Relaxed surfaces of BiZr2O2 (I4/mmm)

Miller indices refer to the conventional cell with roughly a = 3.8 Å, c = 11.6 Å. A slab's termination, or an adsorbate's site, needn't be the most stable one. Unless it was free, the lattice is the bulk crystal's, which may come from another functional.

A (001) slab (6 Bi, 12 O and 12 Zr atoms), relaxed in r2SCAN:
30
Lattice="3.7621 0 0 0 7.5242 0 0 0 32.2632" pbc="T T F"
Bi 0 0 7.344
O 1.881 3.763 8.408
Zr 1.881 1.97 9.23
Zr 1.881 5.555 9.231
O 0 2.038 10.276
O 0 5.488 10.279
O 1.881 0.002 10.498
Zr 0 0.002 11.418
Zr 0 3.761 11.57
Bi 1.881 1.906 13.233
Bi 1.881 5.619 13.233
Zr 0 3.771 15.037
Zr 0 7.515 14.988
O 0 1.869 16.112
O 1.881 7.512 16.109
O 1.881 3.775 16.151
O 0 5.655 16.154
Zr 1.881 1.872 17.226
Zr 1.881 5.652 17.276
Bi 0 0.024 19.03
Bi 0 3.737 19.03
Zr 1.881 1.882 20.693
Zr 1.881 5.641 20.845
O 0 5.641 21.766
O 1.881 0.155 21.984
O 1.881 3.605 21.987
Zr 0 0.088 23.032
Zr 0 3.674 23.034
O 0 1.88 23.855
Bi 1.881 5.644 24.919

A (001) slab (3 Bi, 6 O and 6 Zr atoms), relaxed in r2SCAN with the first 5 atoms held:
15
Lattice="3.7621 0 0 0 3.7621 0 0 0 30.509" pbc="T T F"
Bi 1.881 1.881 13.254
Zr 0 0 15.009
O 1.881 0 16.132
O 0 1.881 16.132
Zr 1.881 1.881 17.255
Bi 0 0 7.207
Zr 1.881 1.881 9.245
O 1.881 0 10.383
O 0 1.881 10.383
Zr 0 0 11.486
Bi 0 0 19.012
Zr 1.881 1.881 20.56
O 1.881 0 21.924
O 0 1.881 21.924
Zr 0 0 22.744

A (105) slab (12 Bi, 24 O and 24 Zr atoms), relaxed in r2SCAN:
60
Lattice="7.5242 0 0 -1.881 11.0259 0 0 0 26.7805" pbc="T T F"
Bi 0.002 0.129 7.376
O 3.762 2.097 7.358
O 1.954 4.603 8.143
O 5.564 4.597 8.144
Zr 2.03 2.545 8.219
Zr 5.495 2.536 8.218
Zr -0.003 5.233 9.014
O -0.001 3.126 9.111
Zr 3.763 5.268 9.08
Bi 1.862 7.906 9.172
Bi 5.644 7.797 9.25
O 1.975 1.464 9.981
O 5.547 1.458 9.979
Zr -0.079 10.321 10.006
Zr 3.841 10.316 10
O 1.881 10.845 10.804
Zr -0.001 2.118 10.969
Zr 3.762 2.106 11.044
O 5.641 10.931 11.012
Bi 1.921 4.606 11.456
Bi 5.602 4.586 11.466
Zr -0.015 7.132 11.872
Zr 3.776 7.132 11.921
O -0.037 9.323 11.897
O 3.796 9.319 11.893
O 1.876 7.687 12.844
Zr 1.881 9.859 12.786
O 5.646 7.696 12.903
Zr 5.643 9.874 12.924
Bi 1.89 1.405 13.388
Bi 5.634 1.392 13.393
Zr 0 3.949 13.856
O -0.003 6.128 13.877
O 3.767 6.137 13.936
Zr 3.762 3.964 13.994
O 1.847 4.504 14.887
O 5.68 4.501 14.883
Zr 1.867 6.691 14.859
Zr 5.659 6.692 14.909
Bi 0.042 9.237 15.315
Bi 3.722 9.218 15.325
Zr 3.762 0.692 15.736
Zr 0.001 0.679 15.811
O 0.002 2.892 15.768
O 3.763 2.978 15.977
O 1.977 1.339 16.802
O 5.549 1.334 16.8
Zr 1.802 3.508 16.781
Zr 5.722 3.502 16.774
Bi -0.001 6.026 17.53
Bi 3.781 5.917 17.608
Zr 1.88 8.556 17.701
O 5.645 10.697 17.669
Zr 5.646 8.59 17.766
Zr 2.029 0.261 18.563
Zr 5.494 0.253 18.561
O 0.079 9.226 18.637
O 3.689 9.221 18.638
O 3.762 0.7 19.423
Bi -0.002 2.668 19.404

A (103) slab (6 Bi, 12 O and 12 Zr atoms), relaxed in r2SCAN:
30
Lattice="3.7621 0 0 -1.881 8.0597 0 0 0 29.7732" pbc="T T F"
O 1.881 1.962 7.634
Bi 1.881 5.481 7.839
Zr 0 2.817 8.347
Zr 0 8.012 8.318
O 0 0.646 8.891
O 0 7.52 10.295
Zr 0 5.316 10.591
Bi 1.881 2.789 10.852
Zr 0 0.25 11.111
O 1.881 6.121 11.47
O 0 4.831 12.829
Zr 0 2.718 13.426
Zr 1.881 5.604 13.549
Bi 1.881 0.131 13.606
O 1.881 3.526 14.204
O 0 2.214 15.569
Zr 0 0.136 16.224
Bi 0 5.61 16.167
Zr 1.881 3.023 16.347
O 1.881 0.909 16.944
O 1.881 7.678 18.304
Zr 1.881 5.49 18.662
Bi 0 2.951 18.921
Zr 1.881 0.424 19.182
O 0 6.28 19.478
O 1.881 5.094 20.882
Zr 1.881 2.923 21.426
Zr 0 5.788 21.455
Bi 0 0.259 21.934
O 0 3.778 22.139

A (102) slab (14 Bi, 28 O and 28 Zr atoms), relaxed in r2SCAN:
70
Lattice="7.5242 0 0 0 13.7501 0 0 0 26.021" pbc="T T F"
Bi 0.012 13.494 7.498
O 7.52 9.976 7.616
O 3.763 10.263 7.638
Zr 1.776 11.054 8.2
Zr 5.735 11.066 8.218
Zr 3.765 8.373 8.74
Bi 1.92 5.832 8.761
Bi 5.602 5.833 8.751
Zr 7.519 8.236 8.755
O 1.872 2.466 9.168
O 5.651 2.464 9.17
O 1.864 9.147 9.182
O 5.657 9.152 9.192
Zr 3.764 3.334 9.726
Zr 7.522 3.378 9.699
Zr 1.787 0.531 9.982
Zr 5.734 0.519 9.982
O 3.763 1.246 10.501
Bi 3.755 11.746 10.566
O 7.521 1.404 10.713
Bi 7.513 11.668 10.681
O 3.76 8.345 10.787
O 7.523 8.3 10.796
Zr 1.875 9.247 11.424
Zr 5.645 9.241 11.443
Zr 3.763 6.264 11.567
Zr 7.522 6.256 11.593
Bi 1.9 3.795 12.144
O 5.656 0.346 12.21
O 1.867 0.364 12.195
Bi 5.623 3.781 12.163
O 1.879 7.178 12.213
O 5.644 7.151 12.202
Zr 3.771 1.27 12.749
Zr 7.514 1.285 12.872
Zr 1.891 12.135 13.149
Zr 5.634 12.15 13.272
O 0.002 6.242 13.808
O 3.761 6.269 13.819
O 0.014 13.056 13.826
O 3.749 13.074 13.811
Bi 3.782 9.638 13.858
Bi 7.505 9.625 13.877
Zr 1.883 7.164 14.428
Zr 5.642 7.156 14.454
Zr 0.006 4.173 14.597
Zr 3.76 4.179 14.578
O 1.882 5.12 15.225
O 5.645 5.075 15.234
Bi 1.892 1.752 15.34
O 1.884 12.015 15.308
Bi 5.65 1.674 15.455
O 5.642 12.174 15.52
Zr 0.094 12.889 16.039
Zr 3.671 12.901 16.039
Zr 1.884 10.042 16.322
Zr 5.641 10.086 16.295
O 0.017 4.273 16.839
O 3.748 4.268 16.829
O 0.009 10.954 16.853
O 3.755 10.956 16.851
Zr 5.64 5.047 17.281
Zr 1.887 5.183 17.266
Bi 3.803 7.587 17.27
Bi 7.486 7.588 17.26
Zr 0.105 2.366 17.821
Zr 3.671 2.354 17.803
O 5.642 3.156 18.383
O 1.885 3.444 18.405
Bi 1.869 13.676 18.523
